Relaxed point defects in Cu2In2SeS3 (C2)

Each is one defect in a periodic cell, named by the atoms that it adds and removes. Nearby atoms may have rearranged, and its site needn't be the most stable one. Unless it was free, the lattice is the bulk crystal's, which may come from another functional.

Te in place of one Se atom (Cu32In32S48Se15Te), relaxed in r2SCAN:
128
Lattice="4.9406 11.1817 -10.0207 -4.9406 11.1817 10.0207 15.034 0 -5.0151" pbc="T T T"
Cu 16.813 11.159 -12.026
S 15.05 12.498 -11.409
In 13.122 11.081 -10.672
Se 11.22 12.704 -10.02
Se 17.503 15.503 -10.033
In 15.598 8.3 -9.403
In 9.328 11.057 -9.373
In 15.6 13.868 -9.385
S 13.681 9.723 -8.654
S 7.416 12.477 -8.63
S 13.682 15.296 -8.648
Cu 11.887 8.42 -8.035
Cu 5.626 11.159 -8.01
Cu 11.903 13.967 -8.011
S 9.982 9.555 -7.508
S 3.711 12.314 -7.494
S 9.995 15.145 -7.521
Cu 14.311 5.682 -7.114
Cu 8.065 8.372 -7.016
Cu 14.358 11.191 -7.021
Cu 8.072 13.975 -7.017
Cu 14.358 16.769 -7.021
S 12.544 6.957 -6.406
S 6.299 9.697 -6.385
S 12.577 12.499 -6.392
S 6.308 15.304 -6.37
S 12.583 18.086 -6.391
In 10.654 5.48 -5.653
In 4.372 13.871 -5.66
In 10.653 16.665 -5.654
In 4.372 8.276 -5.649
In 10.648 11.079 -5.648
Te 15.025 4.384 -5.017
Se 8.746 7.112 -5.017
Se 2.477 9.922 -5.013
Se 15.03 9.923 -5.022
Se 8.744 12.711 -5.017
Se 15.031 15.503 -5.022
Se 8.753 18.302 -5.017
Se 15.03 21.093 -5.023
In 6.843 5.481 -4.364
In 13.122 8.294 -4.363
In 6.844 11.074 -4.366
In 13.128 13.869 -4.371
In 6.848 16.675 -4.355
In 13.131 19.457 -4.368
In 13.043 2.608 -4.338
S 11.172 4.114 -3.623
S 4.928 6.913 -3.63
S 11.2 9.718 -3.627
S 4.933 12.514 -3.635
S 11.21 15.297 -3.636
S 4.923 18.097 -3.623
S 11.206 20.882 -3.639
Cu 9.408 2.769 -3.008
Cu 3.151 5.574 -2.998
Cu 9.428 8.373 -3.004
Cu 3.158 11.186 -2.999
Cu 9.431 13.969 -3.004
Cu 3.147 16.757 -2.999
Cu 9.43 19.559 -3.002
S 7.521 3.96 -2.51
S 1.254 6.789 -2.535
S 7.526 9.558 -2.511
S 1.246 12.357 -2.511
S 7.525 15.148 -2.512
S 1.243 17.941 -2.51
S 7.525 20.74 -2.511
Cu 5.621 2.775 -2.001
Cu 11.882 5.585 -2.011
Cu 5.607 8.388 -2.005
Cu 11.877 11.2 -2.01
Cu 5.603 13.984 -2.006
Cu 11.889 16.769 -2.009
Cu 5.604 19.574 -2.005
S 3.858 4.109 -1.393
S 10.107 6.908 -1.385
S 3.833 9.713 -1.386
S 10.101 12.51 -1.379
S 3.825 15.295 -1.377
S 10.112 18.091 -1.389
S 3.827 20.881 -1.379
In 1.978 2.611 -0.67
In 8.176 16.676 -0.657
In 8.184 5.479 -0.648
In 1.902 8.293 -0.649
In 8.183 11.074 -0.645
In 1.9 13.87 -0.639
In 1.899 19.458 -0.644
Se 6.281 7.111 -0.013
Se 12.548 9.924 -0.015
Se 6.281 12.712 -0.013
Se 12.556 15.503 -0.009
Se 6.275 18.306 -0.008
In 4.374 5.478 0.64
In 10.658 8.275 0.638
In 4.379 11.081 0.638
In 4.377 16.666 0.644
In 10.654 13.87 0.65
S 2.491 6.96 1.389
S 8.737 9.7 1.369
S 2.457 12.503 1.378
S 8.724 15.306 1.352
S 2.452 18.089 1.374
Cu 6.97 8.359 2.003
Cu 0.678 11.175 2.013
Cu 6.961 13.96 2.008
Cu 0.679 16.754 2.011
Cu 0.72 5.675 2.103
S -1.242 6.793 2.529
S 5.069 9.554 2.485
S -1.227 12.357 2.504
S 5.057 15.146 2.499
S -1.224 17.94 2.504
Cu 3.151 8.425 3.028
Cu 9.41 11.172 2.998
Cu 3.132 13.982 3.001
S 1.356 9.716 3.64
S 7.619 12.472 3.615
S 1.353 15.292 3.634
In -0.573 8.3 4.393
In 5.698 11.057 4.36
In -0.573 13.869 4.373
Se 3.807 12.706 4.992
In 1.906 11.082 5.661
S -0.016 12.501 6.391
Cu -1.778 11.15 7.013
S -3.693 12.316 7.488
